Relaxed point defects in Hf5Al2C3 (R-3m)

Each is one defect in a periodic cell, named by the atoms that it adds and removes. Nearby atoms may have rearranged, and its site needn't be the most stable one. Unless it was free, the lattice is the bulk crystal's, which may come from another functional.

S in place of one C atom (Al18C26Hf45S), relaxed in r2SCAN:
90
Lattice="-3.2752 3.7819 16.9715 -8.1881 -4.7274 16.9715 -1.6376 -0.9455 33.943" pbc="T T T"
Hf -3.258 -1.881 7.233
Hf -1.635 0.929 7.231
C -1.635 -0.944 8.477
Al -3.219 -1.858 12.087
Al -1.636 0.885 12.087
Hf -4.907 -2.833 14.398
Hf -3.27 0.002 14.418
C -6.547 -3.78 15.576
C -4.911 -0.946 15.586
C -1.634 -0.944 15.596
C -3.271 1.894 15.588
Hf -8.183 -4.724 16.968
Hf -6.549 -1.89 16.969
Hf -3.272 -1.889 16.972
Hf -4.909 0.947 16.972
C -4.91 -2.835 18.348
C -3.27 0.001 18.359
Hf -6.548 -3.781 19.526
Hf -4.911 -0.945 19.526
Hf -1.637 -0.945 19.547
Hf -3.274 1.894 19.531
Al -8.183 -4.725 21.878
Al -6.494 -1.921 21.858
Al -3.325 -1.92 21.858
Al -4.912 0.945 21.879
Hf -8.071 -1.01 24.132
Hf -1.75 -1.01 24.131
Hf -6.547 -3.78 24.211
Hf -4.91 -0.946 24.212
Hf -3.288 1.901 24.203
C -8.185 -2.835 25.458
C -4.91 -2.835 25.468
C -6.548 0.001 25.459
C -3.272 0.002 25.458
Hf -8.187 -4.727 26.705
Hf -6.532 -1.898 26.714
Hf -3.288 -1.898 26.713
Hf -4.91 0.949 26.705
Al -6.551 -3.782 29.038
Al -8.16 -0.963 29.043
Al -1.665 -0.962 29.043
Al -4.909 -0.943 29.038
Al -3.326 1.922 29.059
Hf -8.184 -4.725 31.39
Hf -9.822 -1.892 31.37
Hf -6.545 -1.891 31.385
Hf -3.273 -1.89 31.385
Hf -4.908 0.948 31.39
C -8.186 -2.833 32.56
C -4.91 -2.835 32.563
C -6.549 0.002 32.558
C -3.27 0.002 32.56
Hf -9.821 -3.779 33.948
Hf -6.549 -3.781 33.949
Hf -8.187 -0.945 33.94
Hf -4.91 -0.943 33.944
C -8.185 -4.726 35.34
C -9.822 -1.891 35.328
C -6.549 -1.891 35.328
C -3.272 -1.889 35.326
C -4.909 0.949 35.33
Hf -8.186 -2.832 36.518
Hf -4.909 -2.834 36.502
Hf -6.549 0.001 36.498
Hf -3.272 -0.001 36.503
Al -9.848 -3.76 38.845
Al -6.521 -3.765 38.846
Al -8.186 -0.882 38.83
Al -4.913 -0.945 38.85
Hf -8.185 -2.703 41.104
Hf -6.55 0.002 41.183
S -8.186 -4.726 42.43
C -9.823 -1.889 42.43
C -6.548 -1.889 42.431
C -4.91 0.947 42.429
Hf -8.185 -0.926 43.685
Hf -4.908 -0.945 43.677
Hf -9.938 -3.715 43.756
Hf -6.434 -3.714 43.757
Al -8.189 -2.803 46.015
Al -6.547 0.002 46.009
Hf -9.825 -3.778 48.342
Hf -8.185 -0.941 48.357
C -9.822 -1.891 49.532
Hf -11.459 -2.833 50.919
C -9.823 -3.779 52.299
C -8.187 -0.944 52.3
Hf -9.821 -1.891 53.489
Al -11.455 -2.867 55.816
Hf -11.461 -2.968 60.728
